Relaxed crystal structures

Ca2InNb3O10 (P21/m), relaxed in r2SCAN:
{"group": "P2_1/m", "cell": {"a": 7.732, "b": 7.687, "c": 15.692, "beta": 105.1}, "sites": [["In", "2e", 0.091, 0.25, 0.5058], ["In", "2e", 0.635, 0.25, 0.5034], ["Ca", "2e", 0.1751, 0.25, 0.8581], ["Ca", "2e", 0.3334, 0.25, 0.1574], ["Ca", "2e", 0.6715, 0.25, 0.8512], ["Ca", "2e", 0.8224, 0.25, 0.1355], ["Nb", "2a", 0, 0, 0], ["Nb", "2b", 0.5, 0, 0], ["Nb", "4f", 0.1453, -0.0042, 0.2805], ["Nb", "4f", 0.3481, 0.0044, 0.7195], ["O", "2e", 0.159, 0.25, 0.2763], ["O", "2e", 0.3663, 0.25, 0.7672], ["O", "2e", 0.5511, 0.25, 0.9782], ["O", "2e", 0.6307, 0.25, 0.2771], ["O", "2e", 0.9257, 0.25, 0.9783], ["O", "2e", 0.888, 0.25, 0.7671], ["O", "4f", -0.0899, 0.5475, 0.8749], ["O", "4f", 0.1864, 0.5509, 0.3947], ["O", "4f", 0.1236, 0.5116, 0.7603], ["O", "4f", 0.2389, 0.0536, -0.021], ["O", "4f", 0.3872, 0.5189, 0.2599], ["O", "4f", 0.2672, 0.0513, 0.6054], ["O", "4f", 0.4576, 0.5477, 0.8749]]}

TlBa2Nb3O10 (Amm2), relaxed in r2SCAN:
{"group": "Amm2", "cell": {"a": 15.704, "b": 5.602, "c": 5.611}, "sites": [["Tl", "2b", 0.5, 0, 0.54], ["Ba", "4c", 0.1445, 0, 0.4298], ["Nb", "2a", 0, 0, -0.0701], ["Nb", "4c", 0.2926, 0, -0.0685], ["O", "4d", 0, 0.2501, 0.1796], ["O", "4c", 0.1253, 0, -0.0703], ["O", "8f", 0.2672, 0.2503, 0.179], ["O", "4c", 0.4046, 0, -0.0741]]}

Ba2InNb3O10 (Amm2), relaxed in r2SCAN:
{"group": "Amm2", "cell": {"a": 15.798, "b": 5.61, "c": 5.61}, "sites": [["In", "2b", 0.5, 0, 0.64], ["Ba", "4c", 0.1433, 0, 0.4594], ["Nb", "2a", 0, 0, -0.0405], ["Nb", "4c", 0.2899, 0, -0.0384], ["O", "4d", 0, 0.2502, 0.2088], ["O", "4c", 0.1245, 0, -0.041], ["O", "8f", 0.2646, 0.2504, 0.208], ["O", "4c", 0.4015, 0, -0.0473]]}

Ba2AgNb3O10 (I-4m2), relaxed in r2SCAN:
{"group": "I-4m2", "cell": {"a": 3.966, "c": 30.397}, "sites": [["Ag", "2c", 0, 0.5, 0.25], ["Ba", "4e", 0, 0, 0.4255], ["Nb", "2a", 0, 0, 0], ["Nb", "4e", 0, 0, 0.1505], ["O", "4f", 0, 0.5, 0.0001], ["O", "4e", 0, 0, 0.0647], ["O", "4e", 0, 0, 0.2087], ["O", "4f", 0, 0.5, 0.1379], ["O", "4f", 0, 0.5, 0.8629]]}

CsSn2Nb3O10 (Pmc21), relaxed in r2SCAN:
{"group": "Pmc2_1", "cell": {"a": 15.608, "b": 5.565, "c": 5.633}, "sites": [["Cs", "2a", 0, 0.2497, 0], ["Sn", "4c", 0.3547, 0.2092, 0.0611], ["Nb", "2b", 0.5, 0.2527, 0.507], ["Nb", "4c", 0.2132, 0.2574, 0.498], ["O", "2b", 0.5, 0.0387, 0.1778], ["O", "2b", 0.5, 0.4794, 0.7456], ["O", "4c", 0.1009, 0.2465, 0.4955], ["O", "4c", 0.2359, 0.4984, 0.2327], ["O", "4c", 0.2401, 0.0182, 0.2082], ["O", "4c", 0.3741, 0.2122, 0.4467]]}

CsPb2Nb3O10 (Pmc21), relaxed in HSEsol:
{"group": "Pmc2_1", "cell": {"a": 15.379, "b": 5.527, "c": 5.553}, "sites": [["Cs", "2a", 0, 0.2497, 0], ["Pb", "4c", 0.3549, 0.2458, 0.0319], ["Nb", "2b", 0.5, 0.2471, 0.5092], ["Nb", "4c", 0.2154, 0.2509, 0.4994], ["O", "2b", 0.5, 0.0417, 0.1902], ["O", "2b", 0.5, 0.4694, 0.7615], ["O", "4c", 0.1023, 0.2512, 0.4966], ["O", "4c", 0.2402, 0.4964, 0.2361], ["O", "4c", 0.2397, 0.0055, 0.2337], ["O", "4c", 0.3737, 0.2442, 0.4671]]}

AgPb2Nb3O10 (I41/amd), relaxed in r2SCAN:
{"group": "I4_1/amd", "origin": 2, "cell": {"a": 7.49, "c": 31.702}, "sites": [["Ag", "8d", 0, 0, 0.5], ["Pb", "16h", 0, 0.0104, 0.1681], ["Nb", "8c", 0, 0, 0], ["Nb", "16h", 0, 0.0016, 0.3328], ["O", "8e", 0, 0.25, 0.2068], ["O", "8e", 0, 0.25, 0.1072], ["O", "8e", 0, 0.25, 0.9796], ["O", "8e", 0, 0.25, 0.315], ["O", "32i", 0.1843, 0.44, 0.0427], ["O", "16g", 0.6901, 0.9401, 0.875]]}

Pb2CuNb3O10 (I41/amd), relaxed in r2SCAN:
{"group": "I4_1/amd", "origin": 2, "cell": {"a": 7.453, "c": 31.516}, "sites": [["Cu", "8d", 0, 0, 0.5], ["Pb", "16h", 0, 0.016, 0.1739], ["Nb", "8c", 0, 0, 0], ["Nb", "16h", 0, 0.0013, 0.3334], ["O", "8e", 0, 0.25, 0.2194], ["O", "8e", 0, 0.25, 0.1076], ["O", "8e", 0, 0.25, 0.9784], ["O", "8e", 0, 0.25, 0.3152], ["O", "32i", 0.1871, 0.4413, 0.0421], ["O", "16g", 0.6911, 0.9411, 0.875]]}

AgHg2Nb3O10 (P3m1), relaxed in HSEsol:
{"group": "P3m1", "cell": {"a": 7.293, "c": 18.249}, "sites": [["Ag", "3d", 0.5252, 0.4748, 0], ["Ag", "1c", "2/3", "1/3", 0.8479], ["Hg", "3d", 0.1629, 0.8371, 0.3559], ["Hg", "3d", 0.8311, 0.1689, 0.6819], ["Hg", "1a", 0, 0, 0.5234], ["Hg", "1b", "1/3", "2/3", 0.2061], ["Nb", "1a", 0, 0, 0.0105], ["Nb", "1c", "2/3", "1/3", 0.3444], ["Nb", "1b", "1/3", "2/3", 0.6793], ["Nb", "3d", 0.8352, 0.1648, 0.1812], ["Nb", "3d", 0.5023, 0.4977, 0.5161], ["Nb", "3d", 0.1689, 0.8311, 0.8502], ["O", "1a", 0, 0, 0.3988], ["O", "1a", 0, 0, 0.6474], ["O", "1c", "2/3", "1/3", 0.7152], ["O", "1b", "1/3", "2/3", 0.3258], ["O", "3d", 0.8687, 0.1313, 0.0822], ["O", "3d", 0.5415, 0.4585, 0.4171], ["O", "3d", 0.2081, 0.7919, 0.7517], ["O", "3d", 0.1301, 0.8699, 0.9627], ["O", "3d", 0.4603, 0.5397, 0.6259], ["O", "3d", 0.7964, 0.2036, 0.294], ["O", "3d", 0.1283, 0.8717, 0.2102], ["O", "3d", 0.7949, 0.2051, 0.5435], ["O", "3d", 0.4631, 0.5369, 0.8799], ["O", "3d", 0.875, 0.125, 0.8386], ["O", "3d", 0.2061, 0.7939, 0.5014], ["O", "3d", 0.5354, 0.4646, 0.1715]]}

TlHg2Nb3O10 (P3m1), relaxed in r2SCAN:
{"group": "P3m1", "cell": {"a": 7.441, "c": 18.469}, "sites": [["Tl", "3d", 0.4986, 0.5014, 0.02], ["Tl", "1c", "2/3", "1/3", 0.8588], ["Hg", "3d", 0.1634, 0.8366, 0.3622], ["Hg", "3d", 0.8311, 0.1689, 0.6845], ["Hg", "1a", 0, 0, 0.5271], ["Hg", "1b", "1/3", "2/3", 0.2126], ["Nb", "1a", 0, 0, 0.0158], ["Nb", "1c", "2/3", "1/3", 0.3505], ["Nb", "1b", "1/3", "2/3", 0.6823], ["Nb", "3d", 0.8356, 0.1644, 0.1891], ["Nb", "3d", 0.5019, 0.4981, 0.5204], ["Nb", "3d", 0.1684, 0.8316, 0.8505], ["O", "1a", 0, 0, 0.4039], ["O", "1a", 0, 0, 0.6491], ["O", "1c", "2/3", "1/3", 0.7201], ["O", "1b", "1/3", "2/3", 0.3325], ["O", "3d", 0.8775, 0.1225, 0.0916], ["O", "3d", 0.5421, 0.4579, 0.4215], ["O", "3d", 0.2072, 0.7928, 0.7516], ["O", "3d", 0.1252, 0.8748, 0.9624], ["O", "3d", 0.4595, 0.5405, 0.6284], ["O", "3d", 0.7955, 0.2045, 0.2995], ["O", "3d", 0.1312, 0.8688, 0.2166], ["O", "3d", 0.7933, 0.2067, 0.5463], ["O", "3d", 0.4563, 0.5437, 0.8777], ["O", "3d", 0.8749, 0.1251, 0.8374], ["O", "3d", 0.2075, 0.7925, 0.5045], ["O", "3d", 0.5408, 0.4592, 0.1756]]}

AgPb2Nb3O10 (P3m1), relaxed in r2SCAN:
{"group": "P3m1", "cell": {"a": 7.482, "c": 18.386}, "sites": [["Ag", "3d", 0.4995, 0.5005, 0], ["Ag", "1a", 0, 0, 0.4975], ["Pb", "3d", 0.1642, 0.8358, 0.33], ["Pb", "3d", 0.8345, 0.1655, 0.6644], ["Pb", "1b", "1/3", "2/3", 0.153], ["Pb", "1c", "2/3", "1/3", 0.8495], ["Nb", "1a", 0, 0, 0.9948], ["Nb", "1c", "2/3", "1/3", 0.3311], ["Nb", "1b", "1/3", "2/3", 0.6674], ["Nb", "3d", 0.8348, 0.1652, 0.1637], ["Nb", "3d", 0.5005, 0.4995, 0.5004], ["Nb", "3d", 0.167, 0.833, 0.8342], ["O", "1a", 0, 0, 0.3668], ["O", "1a", 0, 0, 0.6291], ["O", "1b", "1/3", "2/3", 0.0389], ["O", "1c", "2/3", "1/3", 0.964], ["O", "3d", 0.8787, 0.1213, 0.0682], ["O", "3d", 0.5428, 0.4572, 0.4001], ["O", "3d", 0.2036, 0.7964, 0.7269], ["O", "3d", 0.1223, 0.8777, 0.9365], ["O", "3d", 0.4592, 0.5408, 0.6073], ["O", "3d", 0.7974, 0.2026, 0.2801], ["O", "3d", 0.1249, 0.8751, 0.1946], ["O", "3d", 0.7917, 0.2083, 0.5277], ["O", "3d", 0.4589, 0.5411, 0.8501], ["O", "3d", 0.875, 0.125, 0.8124], ["O", "3d", 0.2093, 0.7907, 0.4815], ["O", "3d", 0.5412, 0.4588, 0.156]]}

AgPb2Nb3O10 (Imm2), relaxed in HSEsol:
{"group": "Imm2", "cell": {"a": 7.4, "b": 22.283, "c": 10.519}, "sites": [["Ag", "4c", 0.2439, 0, 0.121], ["Ag", "4d", 0, 0.0758, 0.8887], ["Pb", "8e", 0.25, 0.3386, 0.1379], ["Pb", "4d", 0, 0.2444, 0.8822], ["Pb", "4d", 0, 0.4209, 0.8644], ["Nb", "4c", 0.254, 0, 0.6306], ["Nb", "8e", 0.253, 0.3331, 0.6287], ["Nb", "4d", 0, 0.0809, 0.3777], ["Nb", "4d", 0, 0.2493, 0.3791], ["Nb", "4d", 0, 0.4156, 0.3851], ["O", "2a", 0, 0, 0.0117], ["O", "2b", 0, 0.5, 0.7472], ["O", "4d", 0, 0.1641, 0.7561], ["O", "2a", 0, 0, 0.6659], ["O", "2a", 0, 0, 0.3174], ["O", "4d", 0, 0.3309, 0.6831], ["O", "4d", 0, 0.3337, 0.3039], ["O", "8e", 0.1922, 0.0639, 0.494], ["O", "8e", 0.1902, 0.2702, 0.4945], ["O", "8e", 0.1824, 0.3915, 0.4965], ["O", "2b", 0, 0.5, 0.4194], ["O", "2b", 0, 0.5, 0.0464], ["O", "4d", 0, 0.1673, 0.4389], ["O", "4d", 0, 0.1732, 0.0596], ["O", "8e", 0.1857, 0.4351, 0.2388], ["O", "8e", 0.188, 0.1081, 0.2506], ["O", "8e", 0.1937, 0.2329, 0.2472]]}

AgPb2Nb3O10 (Cm), relaxed in HSEsol:
{"group": "Cm", "cell": {"a": 12.879, "b": 7.423, "c": 18.225, "beta": 90.15}, "sites": [["Ag", "4b", 0.25, 0.2472, 0], ["Ag", "2a", -0.0128, 0, 0.5014], ["Ag", "2a", 0.7105, 0, 0.8631], ["Pb", "2a", 0.5065, 0, 0.9951], ["Pb", "2a", 0.1655, 0, 0.339], ["Pb", "4b", 0.9167, 0.2474, 0.331], ["Pb", "2a", 0.836, 0, 0.6705], ["Pb", "4b", 0.5833, 0.2557, 0.669], ["Pb", "2a", 0.3149, 0, 0.1577], ["Nb", "2a", 1.0044, 0, 0.9983], ["Nb", "2a", 0.6683, 0, 0.3283], ["Nb", "2a", 0.3349, 0, 0.6631], ["Nb", "2a", 0.825, 0, 0.1563], ["Nb", "4b", 0.5745, 0.2497, 0.1646], ["Nb", "2a", 0.4857, 0, 0.4909], ["Nb", "4b", 0.7385, 0.7529, 0.4981], ["Nb", "2a", 0.1718, 0, 0.8303], ["Nb", "4b", 0.922, 0.2477, 0.8304], ["O", "2a", -0.0016, 0, 0.3682], ["O", "2a", -0.0009, 0, 0.6323], ["O", "2a", 0.314, 0, 0.0448], ["O", "2a", 0.673, 0, 0.9762], ["O", "2a", 0.8777, 0, 0.061], ["O", "4b", 0.5543, 0.3113, 0.0586], ["O", "2a", 0.5358, 0, 0.3891], ["O", "4b", 0.722, 0.8087, 0.3888], ["O", "2a", 0.2007, 0, 0.7153], ["O", "4b", 0.8971, 0.3054, 0.7161], ["O", "2a", 0.1186, 0, 0.9268], ["O", "4b", 0.9395, 0.184, 0.9277], ["O", "2a", 0.4516, 0, 0.5949], ["O", "4b", 0.7672, 0.6858, 0.5961], ["O", "2a", 0.7916, 0, 0.2704], ["O", "4b", 0.5944, 0.1903, 0.2685], ["O", "2a", 0.121, 0, 0.1802], ["O", "4b", 0.9341, 0.1852, 0.1854], ["O", "2a", 0.7862, 0, 0.5125], ["O", "4b", 0.6, 0.1853, 0.5152], ["O", "2a", 0.4539, 0, 0.843], ["O", "4b", 0.7713, 0.6837, 0.8369], ["O", "2a", 0.8724, 0, 0.7995], ["O", "4b", 0.5592, 0.3156, 0.7988], ["O", "2a", 0.2047, 0, 0.4679], ["O", "4b", 0.8908, 0.3114, 0.4682], ["O", "2a", 0.5384, 0, 0.1404], ["O", "4b", 0.725, 0.8106, 0.1496]]}

AgPb2Nb3O10 (Cm), relaxed in HSEsol:
{"group": "Cm", "cell": {"a": 12.884, "b": 22.194, "c": 7.519, "beta": 125.67}, "sites": [["Ag", "4b", 0, 0.0714, 0], ["Ag", "4b", 0.0029, 0.4193, 0.037], ["Pb", "2a", 0.7432, 0, 0.046], ["Pb", "2a", 0.7509, 0, 0.5446], ["Pb", "4b", 0.0021, 0.2518, 0.022], ["Pb", "4b", 0.2525, 0.1605, 0.0251], ["Pb", "4b", 0.2606, 0.1602, 0.5418], ["Nb", "2a", 0.2571, 0, 0.5258], ["Nb", "2a", 0.2575, 0, 0.0275], ["Nb", "4b", 0.0058, 0.083, 0.5338], ["Nb", "4b", 0.0067, 0.2498, 0.5367], ["Nb", "4b", 0.0067, 0.4162, 0.5377], ["Nb", "4b", 0.2538, 0.3335, 0.0263], ["Nb", "4b", 0.259, 0.3333, 0.5326], ["O", "2a", 0.1961, 0, 0.2369], ["O", "2a", 0.3087, 0, 0.8488], ["O", "2a", 0.5648, 0, 0.6099], ["O", "2a", 0.608, 0, 0.1893], ["O", "2a", 0.875, 0, 0.9548], ["O", "2a", 0.9478, 0, 0.4926], ["O", "4b", 0.077, 0.1669, 0.622], ["O", "4b", 0.1296, 0.2695, 0.8656], ["O", "4b", 0.1321, 0.2705, 0.4929], ["O", "4b", 0.1332, 0.064, 0.4898], ["O", "4b", 0.1336, 0.0652, 0.8646], ["O", "4b", 0.1337, 0.3946, 0.8571], ["O", "4b", 0.1358, 0.3936, 0.5014], ["O", "4b", 0.1939, 0.3275, 0.2385], ["O", "4b", 0.3225, 0.3288, 0.8672], ["O", "4b", 0.3749, 0.1671, 0.9032], ["O", "4b", 0.3764, 0.0652, 0.6028], ["O", "4b", 0.3778, 0.0643, 0.2356], ["O", "4b", 0.378, 0.3932, 0.2452], ["O", "4b", 0.3824, 0.3931, 0.607], ["O", "4b", 0.383, 0.2691, 0.239], ["O", "4b", 0.3848, 0.2677, 0.6245], ["O", "4b", 0.4423, 0.1668, 0.4893]]}

AgPb2Nb3O10 (Imm2), relaxed in r2SCAN:
{"group": "Imm2", "cell": {"a": 7.466, "b": 22.512, "c": 10.681}, "sites": [["Ag", "4c", 0.2477, 0, 0], ["Ag", "4d", 0, 0.2403, 0.2465], ["Pb", "4d", 0, 0.0823, 0.2369], ["Pb", "4d", 0, 0.4196, 0.2618], ["Pb", "8e", 0.2485, 0.1732, 0.5117], ["Nb", "4c", 0.255, 0, 0.4971], ["Nb", "4d", 0, 0.0806, 0.7482], ["Nb", "4d", 0, 0.2528, 0.7509], ["Nb", "4d", 0, 0.4159, 0.7477], ["Nb", "8e", 0.246, 0.1659, 0.9972], ["O", "2a", 0, 0, 0.1185], ["O", "2a", 0, 0, 0.4509], ["O", "2a", 0, 0, 0.8148], ["O", "2b", 0, 0.5, 0.078], ["O", "2b", 0, 0.5, 0.3755], ["O", "2b", 0, 0.5, 0.7054], ["O", "4d", 0, 0.1629, 0.0702], ["O", "4d", 0, 0.1675, 0.6975], ["O", "4d", 0, 0.1759, 0.4097], ["O", "4d", 0, 0.333, 0.8227], ["O", "4d", 0, 0.3346, 0.451], ["O", "8e", 0.1851, 0.2315, 0.8908], ["O", "8e", 0.1876, 0.4368, 0.8861], ["O", "8e", 0.1904, 0.0629, 0.6347], ["O", "8e", 0.1896, 0.3937, 0.6378], ["O", "8e", 0.192, 0.106, 0.8788], ["O", "8e", 0.1916, 0.2692, 0.6358]]}
